Relaxed surfaces of CuFeO2 (R-3m)

Miller indices refer to the conventional cell with roughly a = 3.0 Å, c = 17.2 Å. A slab's termination, or an adsorbate's site, needn't be the most stable one. Unless it was free, the lattice is the bulk crystal's, which may come from another functional.

A (01-12) slab with OH added as an adsorbate (8 Cu, 8 Fe, 1 H and 17 O atoms, net moment 1 μB), relaxed in r2SCAN with the first 10 atoms held:
34
Lattice="6.0889 0 0 3.0445 5.953 0 0 0 22.6925" pbc="T T F"
O 4.596 3.469 5.903
O 7.64 3.469 5.903
Cu 4.576 5.208 6.442
Cu 7.62 5.208 6.443
Fe 3.07 2.479 6.463
Fe 6.115 2.48 6.463
O 1.516 1.042 6.804
O 4.56 1.042 6.804
O 3.031 2.673 8.398
O 6.075 2.673 8.398
Fe 1.519 1.351 8.806
Fe 4.565 1.378 8.838
Cu 3.028 4.412 8.911
Cu 6.094 4.413 8.902
O 3.039 0.207 9.375
O 6.079 0.212 9.365
O 1.529 1.906 10.784
O 4.576 1.93 10.803
Cu 7.637 3.655 11.244
Fe 3.035 0.715 11.388
Fe 6.12 0.704 11.397
Cu 4.557 3.681 11.356
O 7.626 5.393 11.745
O 4.576 5.44 11.858
O 3.15 1.118 13.315
O 5.979 1.13 13.338
Cu 3.09 2.899 13.684
Cu 6.023 2.913 13.727
Fe 7.609 5.688 13.712
Fe 4.552 5.823 14.062
O 2.973 4.63 14.182
O 6.128 4.657 14.217
O 1.407 0.865 15.615
H 2.026 0.682 16.329

A (01-12) slab with O added as an adsorbate (8 Cu, 8 Fe and 17 O atoms), relaxed in r2SCAN with the first 10 atoms held:
33
Lattice="6.0889 0 0 3.0445 5.953 0 0 0 22.6925" pbc="T T F"
O 4.596 3.469 5.903
O 7.64 3.469 5.903
Cu 4.576 5.208 6.442
Cu 7.62 5.208 6.443
Fe 3.07 2.479 6.463
Fe 6.115 2.48 6.463
O 1.516 1.042 6.804
O 4.56 1.042 6.804
O 3.031 2.673 8.398
O 6.075 2.673 8.398
Fe 1.516 1.363 8.797
Fe 4.57 1.366 8.799
Cu 3.036 4.409 8.937
Cu 6.08 4.407 8.919
O 3.033 0.205 9.377
O 6.079 0.214 9.395
O 1.542 1.926 10.803
O 4.563 1.925 10.8
Fe 3.055 0.704 11.335
Cu 4.557 3.68 11.308
Cu 7.626 3.681 11.306
Fe 6.103 0.77 11.393
O 4.578 5.425 11.847
O 7.626 5.424 11.846
O 6.074 1.19 13.331
O 3.033 1.077 13.357
Cu 3.057 2.796 13.738
Cu 6.071 2.973 13.745
Fe 4.581 5.802 13.848
Fe 7.569 5.799 13.835
O 3.02 4.553 13.967
O 6.074 4.697 14.334
O 3.062 5.331 15.227

A (01-12) slab with O added as an adsorbate (8 Cu, 8 Fe and 17 O atoms, net moment 2 μB), relaxed in r2SCAN with the first 10 atoms held:
33
Lattice="6.0889 0 0 3.0445 5.953 0 0 0 22.6925" pbc="T T F"
O 4.596 3.469 5.903
O 7.64 3.469 5.903
Cu 4.576 5.208 6.442
Cu 7.62 5.208 6.443
Fe 3.07 2.479 6.463
Fe 6.115 2.48 6.463
O 1.516 1.042 6.804
O 4.56 1.042 6.804
O 3.031 2.673 8.398
O 6.075 2.673 8.398
Fe 1.52 1.352 8.798
Fe 4.565 1.38 8.825
Cu 3.024 4.413 8.904
Cu 6.092 4.411 8.918
O 3.036 0.21 9.377
O 6.08 0.208 9.376
O 1.525 1.92 10.772
O 4.575 1.935 10.811
Cu 7.604 3.671 11.25
Fe 3.034 0.726 11.379
Fe 6.115 0.729 11.379
Cu 4.59 3.685 11.366
O 7.63 5.411 11.768
O 4.575 5.445 11.882
O 3.077 1.144 13.326
O 6.077 1.145 13.31
Cu 3.132 2.937 13.664
Cu 5.993 2.934 13.657
Fe 7.598 5.641 13.726
Fe 4.557 5.881 13.953
O 3.085 4.675 14.162
O 6.028 4.668 14.167
O 1.514 0.586 15.424

A (01-12) slab with O2H added as an adsorbate (8 Cu, 8 Fe, 1 H and 18 O atoms), relaxed in r2SCAN with the first 10 atoms held:
35
Lattice="6.0889 0 0 3.0445 5.953 0 0 0 22.6925" pbc="T T F"
O 4.596 3.469 5.903
O 7.64 3.469 5.903
Cu 4.576 5.208 6.442
Cu 7.62 5.208 6.443
Fe 3.07 2.479 6.463
Fe 6.115 2.48 6.463
O 1.516 1.042 6.804
O 4.56 1.042 6.804
O 3.031 2.673 8.398
O 6.075 2.673 8.398
Fe 4.562 1.346 8.794
Fe 1.52 1.379 8.827
Cu 3.042 4.406 8.932
Cu 6.072 4.408 8.92
O 3.032 0.21 9.368
O 6.079 0.21 9.378
O 1.54 1.926 10.801
O 4.562 1.903 10.772
Cu 4.555 3.652 11.222
Fe 3.068 0.699 11.386
Fe 6.076 0.735 11.376
Cu 7.635 3.673 11.376
O 4.571 5.381 11.753
O 7.614 5.44 11.874
O 2.937 1.121 13.321
O 6.185 1.129 13.303
Cu 6.196 2.909 13.677
Fe 4.542 5.66 13.705
Cu 2.919 2.902 13.798
Fe 7.571 5.825 14.01
O 6.02 4.622 14.226
O 3.027 4.672 14.27
O 4.543 0.877 15.634
O 3.746 2.066 15.719
H 4.359 2.682 16.151

A (01-12) slab with O2H added as an adsorbate (8 Cu, 8 Fe, 1 H and 18 O atoms, net moment 1 μB), relaxed in r2SCAN with the first 10 atoms held:
35
Lattice="6.0889 0 0 3.0445 5.953 0 0 0 22.6925" pbc="T T F"
O 4.596 3.469 5.903
O 7.64 3.469 5.903
Cu 4.576 5.208 6.442
Cu 7.62 5.208 6.443
Fe 3.07 2.479 6.463
Fe 6.115 2.48 6.463
O 1.516 1.042 6.804
O 4.56 1.042 6.804
O 3.031 2.673 8.398
O 6.075 2.673 8.398
Fe 1.52 1.35 8.795
Fe 4.563 1.379 8.823
Cu 3.019 4.411 8.913
Cu 6.092 4.411 8.914
O 3.034 0.209 9.379
O 6.075 0.21 9.37
O 1.526 1.902 10.792
O 4.571 1.935 10.801
Cu 7.612 3.649 11.258
Fe 3.047 0.728 11.38
Fe 6.115 0.7 11.378
Cu 4.559 3.678 11.382
O 7.623 5.389 11.746
O 4.577 5.443 11.884
O 3.151 1.121 13.327
O 5.959 1.139 13.314
Cu 5.999 2.932 13.632
Fe 7.607 5.721 13.718
Cu 3.075 2.906 13.762
Fe 4.559 5.796 13.998
O 6.157 4.644 14.187
O 2.978 4.673 14.226
O 1.485 0.792 15.644
O 2.097 2.099 15.639
H 1.479 2.613 16.18

A (01-12) slab with O2H added as an adsorbate (8 Cu, 8 Fe, 1 H and 18 O atoms), relaxed in r2SCAN with the first 10 atoms held:
35
Lattice="6.0889 0 0 3.0445 5.953 0 0 0 22.6925" pbc="T T F"
O 4.596 3.469 5.903
O 7.64 3.469 5.903
Cu 4.576 5.208 6.442
Cu 7.62 5.208 6.443
Fe 3.07 2.479 6.463
Fe 6.115 2.48 6.463
O 1.516 1.042 6.804
O 4.56 1.042 6.804
O 3.031 2.673 8.398
O 6.075 2.673 8.398
Fe 1.521 1.347 8.795
Fe 4.565 1.376 8.82
Cu 3.027 4.411 8.912
Cu 6.091 4.411 8.918
O 3.037 0.21 9.385
O 6.079 0.21 9.376
O 1.526 1.91 10.788
O 4.576 1.941 10.805
Cu 7.599 3.663 11.238
Fe 3.047 0.746 11.384
Fe 6.113 0.725 11.382
Cu 4.57 3.689 11.372
O 7.632 5.396 11.753
O 4.579 5.448 11.903
O 3.129 1.113 13.334
O 5.981 1.139 13.326
Cu 5.961 2.929 13.64
Fe 7.621 5.679 13.707
Cu 3.13 2.892 13.797
Fe 4.577 5.798 13.969
O 6.141 4.63 14.215
O 3.028 4.661 14.24
O 1.529 0.755 15.632
O 2.048 2.083 15.659
H 7.359 2.609 15.915

A (01-12) slab with O2H added as an adsorbate (8 Cu, 8 Fe, 1 H and 18 O atoms, net moment 1 μB), relaxed in r2SCAN with the first 10 atoms held:
35
Lattice="6.0889 0 0 3.0445 5.953 0 0 0 22.6925" pbc="T T F"
O 4.596 3.469 5.903
O 7.64 3.469 5.903
Cu 4.576 5.208 6.442
Cu 7.62 5.208 6.443
Fe 3.07 2.479 6.463
Fe 6.115 2.48 6.463
O 1.516 1.042 6.804
O 4.56 1.042 6.804
O 3.031 2.673 8.398
O 6.075 2.673 8.398
Fe 1.516 1.369 8.832
Fe 4.568 1.368 8.82
Cu 3.038 4.409 8.914
Cu 6.078 4.411 8.913
O 3.035 0.213 9.362
O 6.078 0.205 9.374
O 1.518 1.929 10.786
O 4.585 1.915 10.791
Cu 4.574 3.668 11.28
Cu 7.613 3.677 11.321
Fe 3.078 0.683 11.375
Fe 6.103 0.706 11.406
O 4.576 5.416 11.78
O 7.643 5.427 11.841
O 2.961 1.196 13.248
O 6.13 1.1 13.379
Cu 6.103 2.889 13.598
Cu 3.05 2.966 13.687
Fe 4.624 5.779 13.834
Fe 7.615 5.769 13.995
O 6.063 4.606 14.06
O 3.131 4.686 14.278
O 4.005 0.602 15.665
O 2.557 0.626 15.784
H 5.473 5.939 16.498

A (01-12) slab with O2H added as an adsorbate (8 Cu, 8 Fe, 1 H and 18 O atoms), relaxed in r2SCAN with the first 10 atoms held:
35
Lattice="6.0889 0 0 3.0445 5.953 0 0 0 22.6925" pbc="T T F"
O 4.596 3.469 5.903
O 7.64 3.469 5.903
Cu 4.576 5.208 6.442
Cu 7.62 5.208 6.443
Fe 3.07 2.479 6.463
Fe 6.115 2.48 6.463
O 1.516 1.042 6.804
O 4.56 1.042 6.804
O 3.031 2.673 8.398
O 6.075 2.673 8.398
Fe 1.52 1.347 8.796
Fe 4.564 1.379 8.825
Cu 3.026 4.412 8.907
Cu 6.09 4.412 8.916
O 3.036 0.211 9.381
O 6.078 0.21 9.374
O 1.525 1.91 10.785
O 4.577 1.938 10.805
Cu 7.598 3.662 11.238
Fe 3.045 0.741 11.384
Fe 6.116 0.718 11.384
Cu 4.571 3.685 11.375
O 7.631 5.395 11.755
O 4.579 5.447 11.891
O 3.129 1.117 13.331
O 5.982 1.139 13.323
Cu 5.96 2.929 13.643
Fe 7.621 5.678 13.708
Cu 3.134 2.896 13.8
Fe 4.579 5.816 13.987
O 6.14 4.633 14.216
O 3.031 4.666 14.247
O 1.522 0.799 15.648
O 2.123 2.095 15.671
H 1.393 2.658 15.977

A (01-12) slab (8 Cu, 8 Fe and 16 O atoms), relaxed in r2SCAN with the first 10 atoms held:
32
Lattice="6.0889 0 0 3.0445 5.953 0 0 0 22.6925" pbc="T T F"
O 4.596 3.469 5.903
O 7.64 3.469 5.903
Cu 4.576 5.208 6.442
Cu 7.62 5.208 6.443
Fe 3.07 2.479 6.463
Fe 6.115 2.48 6.463
O 1.516 1.042 6.804
O 4.56 1.042 6.804
O 3.031 2.673 8.398
O 6.075 2.673 8.398
Fe 1.519 1.346 8.792
Fe 4.564 1.346 8.792
Cu 3.037 4.414 8.919
Cu 6.082 4.414 8.919
O 3.037 0.216 9.389
O 6.081 0.215 9.389
O 1.531 1.931 10.799
O 4.575 1.931 10.799
Cu 4.575 3.686 11.269
Cu 7.618 3.686 11.269
Fe 3.048 0.801 11.396
Fe 6.093 0.8 11.396
O 4.58 5.427 11.79
O 7.624 5.427 11.79
O 3.053 1.104 13.384
O 6.097 1.104 13.384
Cu 3.033 2.891 13.743
Cu 6.079 2.891 13.744
Fe 4.54 5.62 13.724
Fe 7.584 5.62 13.724
O 3.014 4.629 14.284
O 6.059 4.629 14.284
